Relaxed structures: I4/mcm Ta2Ni(211) on Fm-3m Cu(111)

2 cells of Ta2Ni(211) on 14 of Cu(111), with [1-1-1] along [10-1]; the film is strained by +3.1% and −2.4% in the plane and −0.4% along its normal. The learned potential PET-MAD placed the film on the substrate, for up to three pairs of terminations. DFT then relaxed up to 6 Å on each side of the interface, with the rest of the substrate held and the rest of the film rigid, and the same atoms of each slab alone.

The interface (84 Cu, 20 Ni and 40 Ta atoms), relaxed in r2SCAN+rVV10:
144
Lattice="-5.0479 0 0 1.262 -15.3005 0 0 0 38.4" pbc="T T F"
Cu -2.523 -14.577 7.54
Cu 0.001 -14.577 7.54
Cu -3.785 -12.391 7.54
Cu -1.261 -12.391 7.54
Cu -2.523 -10.205 7.54
Cu 0.001 -10.205 7.54
Cu -3.785 -8.019 7.54
Cu -1.261 -8.019 7.54
Cu -2.523 -5.834 7.54
Cu 0.001 -5.834 7.54
Cu -3.785 -3.648 7.54
Cu -1.261 -3.648 7.54
Cu -2.523 -1.462 7.54
Cu 0.001 -1.462 7.54
Cu -3.786 -13.849 9.568
Cu -1.262 -13.849 9.568
Cu -2.524 -11.663 9.568
Cu 0 -11.663 9.568
Cu -3.786 -9.477 9.568
Cu -1.262 -9.477 9.568
Cu -2.524 -7.291 9.568
Cu 0 -7.291 9.568
Cu -3.786 -5.105 9.568
Cu -1.262 -5.105 9.568
Cu -2.524 -2.92 9.568
Cu 0 -2.92 9.568
Cu -3.786 -0.734 9.568
Cu -1.262 -0.734 9.568
Cu -3.781 -15.298 11.6
Cu -1.257 -15.298 11.6
Cu -2.519 -13.113 11.6
Cu 0.005 -13.113 11.6
Cu -3.781 -10.927 11.6
Cu -1.257 -10.927 11.6
Cu -2.519 -8.741 11.6
Cu 0.005 -8.741 11.6
Cu -3.781 -6.555 11.6
Cu -1.257 -6.555 11.6
Cu -2.519 -4.369 11.6
Cu 0.005 -4.369 11.6
Cu -3.781 -2.184 11.6
Cu -1.257 -2.184 11.6
Cu -3.765 -12.418 13.636
Cu -1.234 -12.445 13.62
Cu -2.519 -10.226 13.601
Cu -0.034 -10.214 13.613
Cu -3.804 -7.975 13.571
Cu -1.304 -8.019 13.635
Cu -0.023 -5.78 13.616
Cu -2.482 -14.593 13.735
Cu 0.037 -14.577 13.687
Cu -2.545 -5.808 13.652
Cu -3.763 -3.615 13.703
Cu -1.26 -3.613 13.68
Cu -2.49 -1.459 13.709
Cu 0.056 -1.459 13.669
Cu -3.8 -9.403 15.477
Cu -2.423 -11.717 15.593
Cu 0.007 -11.677 15.622
Cu -0.04 -7.245 15.554
Cu -1.326 -9.446 15.728
Cu -2.638 -7.266 15.714
Cu -3.868 -5.092 15.725
Cu -1.342 -5.101 15.703
Cu -1.131 -0.735 15.688
Cu -3.694 -13.848 15.807
Cu -0.035 -2.939 15.775
Cu -1.157 -13.907 15.898
Cu -2.502 -2.928 15.913
Cu -3.687 -0.781 15.862
Cu -3.654 -10.76 17.333
Cu 0.201 -8.646 17.517
Cu -1.224 -6.765 17.563
Cu -2.365 -12.825 17.84
Cu 0.216 -12.835 17.827
Cu -2.702 -4.781 17.842
Cu -2.032 -1.143 17.85
Cu -3.66 -15.294 17.868
Cu -1.102 -10.722 17.88
Cu -0.167 -4.66 17.851
Cu -4.003 -2.593 17.893
Cu -2.523 -8.681 18.001
Cu -4.141 -6.696 18.981
Cu -1.098 -14.381 19.116
Ta -1.454 -3.089 19.572
Ta -3.389 -10.793 19.77
Ta -0.63 -8.875 19.919
Ta -3.598 -13.797 20.039
Ta -1.653 -6.125 19.963
Ta -3.76 -1.168 19.991
Ta -0.865 -11.933 20.313
Ta -3.932 -4.223 20.276
Ni -3.083 -8.351 20.431
Ni -1.184 -0.711 20.381
Ni -1.986 -10.079 21.738
Ni -0.112 -2.447 21.679
Ta -4.284 -6.598 21.822
Ta -1.153 -14.279 21.882
Ta -1.547 -4.644 22.219
Ta -3.458 -12.286 22.286
Ta -2.583 -2.012 22.348
Ta 0.554 -9.64 22.367
Ta -1.746 -7.678 22.656
Ta -4.913 -0.048 22.67
Ni -0.917 -11.841 22.906
Ni -4.053 -4.188 22.871
Ni 0.175 -13.584 24.082
Ni -2.97 -5.927 24.059
Ta -2.107 -10.063 24.317
Ta -0.208 -2.424 24.298
Ta 0.636 -8.083 24.613
Ta -2.518 -0.452 24.618
Ta -2.318 -13.145 24.737
Ta -0.423 -5.483 24.714
Ta 0.445 -11.171 25.061
Ta -2.71 -3.521 25.061
Ni -1.866 -7.664 25.282
Ni -5.021 -0.014 25.282
Ni -0.766 -9.419 26.451
Ni -3.921 -1.768 26.451
Ta 0.067 -13.569 26.692
Ta -3.087 -5.919 26.692
Ta -2.231 -11.61 27.003
Ta -0.338 -3.959 27.003
Ta -3.26 -8.95 27.082
Ta -1.367 -1.299 27.082
Ta -2.419 -14.65 27.432
Ta -0.526 -7 27.432
Ni 0.33 -11.175 27.645
Ni -2.825 -3.525 27.645
Ni -3.677 -12.914 28.949
Ni -1.785 -5.264 28.949
Ta -0.885 -9.401 28.991
Ta -4.04 -1.751 28.991
Ta -1.12 -12.494 29.335
Ta -4.275 -4.844 29.335
Ta 0.031 -15.145 29.359
Ta -3.124 -7.495 29.359
Ta -3.335 -10.49 29.59
Ta -1.442 -2.84 29.59
Ni -2.459 -14.661 30.011
Ni -0.566 -7.011 30.011
Ni 0.547 -8.855 30.974
Ni -2.608 -1.204 30.974

The strained slab of I4/mcm Ta2Ni(211) alone (20 Ni and 40 Ta atoms), relaxed in r2SCAN+rVV10:
60
Lattice="-5.0479 0 0 1.262 -15.3005 0 0 0 25.6" pbc="T T F"
Ta -3.356 -10.895 7.137
Ta -1.463 -3.245 7.137
Ta -0.514 -8.842 7.429
Ta -3.669 -1.192 7.429
Ta -3.695 -13.905 7.486
Ta -1.802 -6.255 7.485
Ta -0.742 -11.883 7.768
Ni -3.067 -8.409 7.811
Ta -3.897 -4.233 7.768
Ni -1.174 -0.759 7.811
Ni -1.974 -10.115 9.097
Ni -0.081 -2.465 9.097
Ta -1.114 -14.283 9.214
Ta -4.269 -6.633 9.214
Ta -3.427 -12.34 9.651
Ta -1.534 -4.689 9.651
Ta 0.584 -9.68 9.779
Ta -2.571 -2.029 9.779
Ta -1.721 -7.719 10.085
Ta -4.876 -0.069 10.085
Ni -0.891 -11.864 10.311
Ni -4.046 -4.214 10.311
Ni 0.195 -13.608 11.48
Ni -2.96 -5.957 11.48
Ta -2.09 -10.094 11.714
Ta -0.197 -2.444 11.714
Ta 0.662 -8.105 12.029
Ta -2.493 -0.455 12.029
Ta -2.302 -13.166 12.14
Ta -0.409 -5.516 12.14
Ta 0.461 -11.2 12.478
Ta -2.694 -3.55 12.478
Ni -1.85 -7.692 12.698
Ni -5.005 -0.042 12.698
Ni -0.75 -9.447 13.867
Ni -3.905 -1.797 13.867
Ta 0.083 -13.597 14.108
Ta -3.072 -5.947 14.108
Ta -2.215 -11.638 14.42
Ta -0.322 -3.988 14.42
Ta -3.244 -8.978 14.499
Ta -1.351 -1.328 14.499
Ta -2.403 -14.678 14.848
Ta -0.51 -7.028 14.848
Ni 0.346 -11.204 15.061
Ni -2.809 -3.553 15.061
Ni -3.662 -12.943 16.366
Ta -0.87 -9.43 16.407
Ni -1.769 -5.292 16.366
Ta -4.024 -1.779 16.407
Ta 0.047 -15.173 16.775
Ta -1.104 -12.522 16.752
Ta -3.108 -7.523 16.775
Ta -4.259 -4.872 16.752
Ta -3.319 -10.519 17.006
Ta -1.426 -2.868 17.006
Ni -2.444 -14.69 17.427
Ni -0.551 -7.039 17.427
Ni 0.563 -8.883 18.39
Ni -2.592 -1.233 18.39

The interface (84 Cu, 20 Ni and 40 Ta atoms), relaxed in r2SCAN+rVV10:
144
Lattice="-5.0479 0 0 1.262 -15.3005 0 0 0 35.84" pbc="T T F"
Cu -2.523 -14.577 6.654
Cu 0.001 -14.577 6.654
Cu -3.785 -12.391 6.654
Cu -1.261 -12.391 6.654
Cu -2.523 -10.205 6.654
Cu 0.001 -10.205 6.654
Cu -3.785 -8.019 6.654
Cu -1.261 -8.019 6.654
Cu -2.523 -5.834 6.654
Cu 0.001 -5.834 6.654
Cu -3.785 -3.648 6.654
Cu -1.261 -3.648 6.654
Cu -2.523 -1.462 6.654
Cu 0.001 -1.462 6.654
Cu -3.786 -13.849 8.682
Cu -1.262 -13.849 8.682
Cu -2.524 -11.663 8.682
Cu 0 -11.663 8.682
Cu -3.786 -9.477 8.682
Cu -1.262 -9.477 8.682
Cu -2.524 -7.291 8.682
Cu 0 -7.291 8.682
Cu -3.786 -5.105 8.682
Cu -1.262 -5.105 8.682
Cu -2.524 -2.92 8.682
Cu 0 -2.92 8.682
Cu -3.786 -0.734 8.682
Cu -1.262 -0.734 8.682
Cu -3.781 -15.298 10.714
Cu -1.257 -15.298 10.714
Cu -2.519 -13.113 10.714
Cu 0.005 -13.113 10.714
Cu -3.781 -10.927 10.714
Cu -1.257 -10.927 10.714
Cu -2.519 -8.741 10.714
Cu 0.005 -8.741 10.714
Cu -3.781 -6.555 10.714
Cu -1.257 -6.555 10.714
Cu -2.519 -4.369 10.714
Cu 0.005 -4.369 10.714
Cu -3.781 -2.184 10.714
Cu -1.257 -2.184 10.714
Cu -2.518 -10.186 12.71
Cu -3.777 -8.002 12.741
Cu -1.244 -8.001 12.745
Cu -2.539 -14.581 12.771
Cu -0.021 -14.601 12.759
Cu -3.799 -12.395 12.768
Cu -1.252 -12.395 12.769
Cu 0.004 -10.222 12.756
Cu -2.492 -5.81 12.767
Cu 0.027 -5.815 12.763
Cu -3.764 -3.641 12.77
Cu -1.245 -3.631 12.781
Cu -2.545 -1.457 12.817
Cu -0.017 -1.447 12.799
Cu -2.529 -11.582 14.717
Cu -3.787 -9.475 14.744
Cu -1.262 -9.478 14.749
Cu -3.876 -13.887 14.776
Cu -1.266 -13.868 14.805
Cu -2.519 -7.268 14.778
Cu 0.021 -7.282 14.81
Cu -3.724 -5.128 14.839
Cu -1.18 -5.103 14.844
Cu 0.081 -2.922 14.817
Cu -0.015 -11.666 14.92
Cu -2.478 -2.946 14.867
Cu -3.846 -0.704 14.915
Cu -1.326 -0.763 14.952
Cu -2.642 -13.002 16.548
Cu -0.034 -8.823 16.74
Cu -2.517 -8.745 16.713
Cu -1.312 -6.67 16.871
Cu -2.4 -4.502 16.903
Cu 0.207 -4.396 16.921
Cu -1.03 -2.377 16.906
Cu -3.592 -2.121 16.939
Cu 1.011 -15.17 17.035
Cu -3.784 -10.885 16.962
Cu -1.389 -10.876 17.03
Cu -1.512 -15.055 17.057
Cu -0.117 -12.972 17.13
Cu -3.874 -6.651 17.058
Ni -3.72 -8.887 18.678
Ni -1.842 -1.225 18.683
Ta -2.817 -13.086 19.003
Ta -0.842 -5.394 19.073
Ta -0.021 -11.143 19.235
Ta -1.097 -8.386 19.15
Ta -3.143 -3.467 19.205
Ta -4.258 -0.782 19.257
Ta -0.277 -14.197 19.594
Ni -2.475 -10.63 19.619
Ta -3.317 -6.506 19.648
Ni -0.583 -2.97 19.676
Ni -1.417 -12.363 21.006
Ni -4.53 -4.701 21.026
Ta -3.698 -8.897 21.234
Ta -1.818 -1.248 21.24
Ta -0.961 -6.941 21.546
Ta -2.878 -14.572 21.555
Ta -3.899 -11.912 21.637
Ta -1.995 -4.281 21.655
Ta -1.167 -9.975 21.944
Ta -4.324 -2.321 21.968
Ni -0.329 -14.115 22.19
Ni -3.466 -6.472 22.201
Ni -2.375 -8.207 23.389
Ni -0.491 -0.55 23.394
Ta -1.518 -12.352 23.609
Ta 0.373 -4.704 23.615
Ta -3.831 -10.389 23.941
Ta -1.938 -2.738 23.941
Ta 0.166 -7.764 24.039
Ta -2.989 -0.114 24.039
Ta 1.028 -13.446 24.366
Ta -2.127 -5.796 24.366
Ni -1.272 -9.942 24.573
Ni -4.427 -2.292 24.573
Ni -0.179 -11.693 25.754
Ni -3.333 -4.043 25.754
Ta -2.51 -8.198 25.994
Ta -0.617 -0.548 25.994
Ta -1.64 -13.884 26.321
Ta 0.253 -6.234 26.321
Ta -2.675 -11.234 26.378
Ta -0.782 -3.584 26.378
Ta 0.047 -9.273 26.75
Ta -3.108 -1.623 26.75
Ni 0.931 -13.457 26.941
Ni -2.224 -5.807 26.941
Ni -3.098 -15.185 28.267
Ta -0.272 -11.682 28.26
Ni -1.204 -7.535 28.267
Ta -3.427 -4.032 28.26
Ta -0.545 -14.74 28.642
Ta -2.571 -9.757 28.592
Ta -3.7 -7.089 28.642
Ta -0.678 -2.107 28.592
Ta -2.744 -12.73 28.913
Ta -0.851 -5.08 28.913
Ni 0.035 -9.361 29.282
Ni -3.12 -1.711 29.282

The strained slab of I4/mcm Ta2Ni(211) alone (20 Ni and 40 Ta atoms), relaxed in r2SCAN+rVV10:
60
Lattice="-5.0479 0 0 1.262 -15.3005 0 0 0 24" pbc="T T F"
Ni -3.689 -8.875 6.679
Ni -1.796 -1.225 6.679
Ta -2.777 -13.154 7.046
Ta -0.884 -5.504 7.046
Ta 0.049 -11.085 7.271
Ta -1.089 -8.437 7.277
Ta -3.106 -3.434 7.271
Ta -4.244 -0.787 7.277
Ni -2.46 -10.664 7.641
Ni -0.567 -3.014 7.641
Ta -0.202 -14.155 7.653
Ta -3.357 -6.505 7.653
Ni -1.411 -12.381 9.008
Ni -4.566 -4.73 9.008
Ta -3.691 -8.912 9.19
Ta -1.798 -1.262 9.19
Ta -2.852 -14.611 9.571
Ta -0.959 -6.96 9.571
Ta -3.907 -11.947 9.655
Ta -2.014 -4.296 9.655
Ta -1.157 -9.991 9.971
Ta -4.312 -2.34 9.971
Ni -0.316 -14.139 10.213
Ni -3.471 -6.489 10.213
Ni -2.381 -8.232 11.391
Ni -0.488 -0.582 11.391
Ta -1.509 -12.373 11.614
Ta 0.384 -4.723 11.614
Ta -3.821 -10.412 11.95
Ta -1.928 -2.761 11.95
Ta 0.176 -7.787 12.048
Ta -2.979 -0.137 12.048
Ta 1.038 -13.469 12.375
Ta -2.117 -5.819 12.375
Ni -1.262 -9.965 12.582
Ni -4.417 -2.315 12.582
Ni -0.169 -11.716 13.763
Ni -3.324 -4.066 13.763
Ta -2.501 -8.221 14.003
Ta -0.608 -0.571 14.003
Ta -1.631 -13.907 14.331
Ta 0.262 -6.257 14.331
Ta -2.665 -11.257 14.387
Ta -0.772 -3.607 14.387
Ta 0.057 -9.296 14.759
Ta -3.098 -1.646 14.759
Ni 0.941 -13.48 14.95
Ni -2.214 -5.83 14.95
Ni -3.088 -15.208 16.276
Ta -0.262 -11.705 16.269
Ni -1.195 -7.558 16.276
Ta -3.417 -4.055 16.269
Ta -2.561 -9.78 16.601
Ta -0.668 -2.13 16.601
Ta -0.535 -14.763 16.651
Ta -3.69 -7.112 16.651
Ta -2.735 -12.753 16.922
Ta -0.842 -5.103 16.922
Ni 0.045 -9.384 17.291
Ni -3.11 -1.734 17.291

The interface (84 Cu, 20 Ni and 40 Ta atoms), relaxed in r2SCAN+rVV10:
144
Lattice="-5.0479 0 0 1.262 -15.3005 0 0 0 35.84" pbc="T T F"
Cu -2.523 -14.577 6.738
Cu 0.001 -14.577 6.738
Cu -3.785 -12.391 6.738
Cu -1.261 -12.391 6.738
Cu -2.523 -10.205 6.738
Cu 0.001 -10.205 6.738
Cu -3.785 -8.019 6.738
Cu -1.261 -8.019 6.738
Cu -2.523 -5.834 6.738
Cu 0.001 -5.834 6.738
Cu -3.785 -3.648 6.738
Cu -1.261 -3.648 6.738
Cu -2.523 -1.462 6.738
Cu 0.001 -1.462 6.738
Cu -3.786 -13.849 8.765
Cu -1.262 -13.849 8.765
Cu -2.524 -11.663 8.765
Cu 0 -11.663 8.765
Cu -3.786 -9.477 8.765
Cu -1.262 -9.477 8.765
Cu -2.524 -7.291 8.765
Cu 0 -7.291 8.765
Cu -3.786 -5.105 8.765
Cu -1.262 -5.105 8.765
Cu -2.524 -2.92 8.765
Cu 0 -2.92 8.765
Cu -3.786 -0.734 8.765
Cu -1.262 -0.734 8.765
Cu -3.781 -15.298 10.798
Cu -1.257 -15.298 10.798
Cu -2.519 -13.113 10.798
Cu 0.005 -13.113 10.798
Cu -3.781 -10.927 10.798
Cu -1.257 -10.927 10.798
Cu -2.519 -8.741 10.798
Cu 0.005 -8.741 10.798
Cu -3.781 -6.555 10.798
Cu -1.257 -6.555 10.798
Cu -2.519 -4.369 10.798
Cu 0.005 -4.369 10.798
Cu -3.781 -2.184 10.798
Cu -1.257 -2.184 10.798
Cu -2.559 -14.556 12.802
Cu -0.022 -14.563 12.825
Cu 0.02 -10.177 12.835
Cu 0.03 -5.83 12.844
Cu -2.513 -1.494 12.77
Cu -0.013 -1.49 12.804
Cu -3.773 -12.38 12.863
Cu -1.257 -12.378 12.856
Cu -2.501 -10.203 12.862
Cu -3.755 -8 12.863
Cu -1.24 -8.001 12.874
Cu -2.5 -5.819 12.874
Cu -3.778 -3.635 12.922
Cu -1.244 -3.637 12.912
Cu -3.741 -0.786 14.679
Cu 0.015 -11.604 14.848
Cu -1.316 -0.772 14.773
Cu -3.888 -13.88 14.927
Cu -1.374 -13.902 14.863
Cu -3.74 -9.466 14.892
Cu -1.234 -9.465 14.92
Cu 0.065 -7.284 14.949
Cu -3.772 -5.116 14.933
Cu -1.161 -5.11 14.891
Cu -2.501 -11.684 14.979
Cu -2.478 -7.258 14.976
Cu -2.493 -2.879 15.022
Cu 0.051 -2.889 15.142
Cu -4.945 -0.541 16.575
Cu -0.411 -12.889 16.774
Cu -2.41 -4.494 16.771
Cu 0.06 -8.724 16.945
Cu -2.641 -0.226 16.914
Cu -2.817 -13.198 17.037
Cu -3.837 -10.926 16.979
Cu -2.537 -8.759 16.953
Cu -1.157 -6.57 17.039
Cu -1.393 -10.833 17.127
Cu 0.136 -4.482 17.25
Cu -3.631 -6.603 17.286
Cu -1.113 -2.398 17.372
Ni -3.572 -2.468 17.498
Cu 0.35 -14.528 18.073
Ni -1.273 -8.161 18.873
Ni -4.546 -0.82 18.915
Ni 0.026 -10.148 18.953
Ta -2.33 -4.145 19.237
Ta 0.721 -12.338 19.252
Ta -1.957 -13.984 19.5
Ta -0.012 -5.982 19.477
Ta -2.149 -1.28 19.531
Ta -3.656 -8.422 19.555
Ta -2.042 -10.945 19.878
Ta 0.198 -3.092 19.895
Ni -2.451 -6.461 20.062
Ni 0.526 -14.518 20.318
Ni -0.614 -12.625 21.316
Ni -3.664 -4.897 21.33
Ta -1.322 -8.453 21.456
Ta -4.501 -0.829 21.612
Ta -4.138 -10.343 21.778
Ta -2.214 -2.741 21.863
Ta -3.119 -13.023 21.983
Ta -1.149 -5.357 21.983
Ta -3.88 -7.318 22.288
Ta -0.806 -15.001 22.367
Ni -1.639 -10.835 22.461
Ni -4.763 -3.194 22.517
Ni -2.709 -9.108 23.709
Ni -0.816 -1.457 23.709
Ta -0.399 -12.614 23.93
Ta -3.554 -4.963 23.93
Ta -3.155 -14.579 24.258
Ta -1.263 -6.929 24.258
Ta -0.212 -9.554 24.356
Ta -3.366 -1.903 24.356
Ta -2.977 -11.501 24.646
Ta -1.084 -3.851 24.646
Ni -0.674 -15.029 24.902
Ni -3.829 -7.378 24.902
Ni -1.766 -13.271 26.064
Ni 0.127 -5.62 26.064
Ta -2.581 -9.115 26.293
Ta -0.688 -1.465 26.293
Ta -0.31 -11.083 26.62
Ta -3.465 -3.433 26.62
Ta 0.73 -13.73 26.694
Ta -2.425 -6.08 26.694
Ta -0.107 -8.022 27.145
Ta -3.262 -0.371 27.145
Ni -2.863 -11.514 27.231
Ni -0.97 -3.864 27.231
Ni -3.896 -9.78 28.532
Ni -2.003 -2.13 28.532
Ta -1.673 -13.276 28.574
Ta 0.22 -5.625 28.574
Ta 0.544 -15.218 28.866
Ta -1.374 -10.186 28.917
Ta -2.611 -7.568 28.866
Ta -4.529 -2.536 28.917
Ta 0.792 -12.231 29.198
Ta -2.363 -4.581 29.198

The strained slab of I4/mcm Ta2Ni(211) alone (20 Ni and 40 Ta atoms), relaxed in r2SCAN+rVV10:
60
Lattice="-5.0479 0 0 1.262 -15.3005 0 0 0 25.6" pbc="T T F"
Ni -0.323 -10.23 7.125
Ni -3.478 -2.579 7.125
Ni -1.399 -8.386 8.141
Ni -4.553 -0.736 8.141
Ta 0.899 -11.867 8.552
Ta -2.256 -4.217 8.552
Ta -1.941 -13.897 8.779
Ta -3.981 -8.878 8.762
Ta -0.048 -6.246 8.779
Ta -2.088 -1.228 8.762
Ta -1.687 -10.784 9.123
Ta 0.206 -3.134 9.123
Ni 0.549 -14.308 9.165
Ni -2.606 -6.658 9.165
Ni -0.5 -12.569 10.507
Ni -3.655 -4.919 10.507
Ta -1.381 -8.39 10.72
Ta -4.536 -0.74 10.72
Ta -4.108 -10.349 11.067
Ta -2.215 -2.699 11.067
Ta -3.045 -13.005 11.151
Ta -1.152 -5.355 11.151
Ta -0.763 -14.956 11.482
Ta -3.918 -7.306 11.482
Ni -1.587 -10.811 11.708
Ni -4.742 -3.161 11.708
Ni -2.689 -9.07 12.901
Ni -0.796 -1.42 12.901
Ta -0.379 -12.576 13.122
Ta -3.534 -4.926 13.122
Ta -3.135 -14.542 13.45
Ta -1.242 -6.892 13.45
Ta -0.191 -9.516 13.548
Ta -3.346 -1.866 13.548
Ta -2.956 -11.464 13.838
Ta -1.063 -3.813 13.838
Ni -0.654 -14.991 14.094
Ni -3.809 -7.341 14.094
Ni -1.746 -13.233 15.256
Ni 0.147 -5.583 15.256
Ta -2.561 -9.078 15.485
Ta -0.668 -1.427 15.485
Ta -0.29 -11.046 15.812
Ta -3.445 -3.396 15.812
Ta 0.75 -13.693 15.886
Ta -2.405 -6.042 15.886
Ta -0.086 -7.984 16.337
Ta -3.241 -0.334 16.337
Ni -2.843 -11.477 16.422
Ni -0.95 -3.826 16.422
Ni -3.876 -9.743 17.723
Ni -1.983 -2.093 17.723
Ta -1.653 -13.238 17.766
Ta 0.24 -5.588 17.766
Ta 0.565 -15.181 18.058
Ta -1.353 -10.149 18.109
Ta -2.59 -7.53 18.058
Ta -4.508 -2.499 18.109
Ta 0.812 -12.194 18.39
Ta -2.343 -4.544 18.39
